Relaxed crystal structures

Cu6ScO8 (Fm-3m), relaxed in r2SCAN:
{"group": "Fm-3m", "cell": {"a": 9.092}, "sites": [["Cu", "24d", 0, 0.25, 0.25], ["Sc", "4a", 0, 0, 0], ["O", "32f", 0.1407, 0.1407, 0.1407]]}

Cu6ZrO8 (Fm-3m), relaxed in r2SCAN:
{"group": "Fm-3m", "cell": {"a": 9.172}, "sites": [["Zr", "4a", 0, 0, 0], ["Cu", "24d", 0, 0.25, 0.25], ["O", "32f", 0.1394, 0.1394, 0.1394]]}
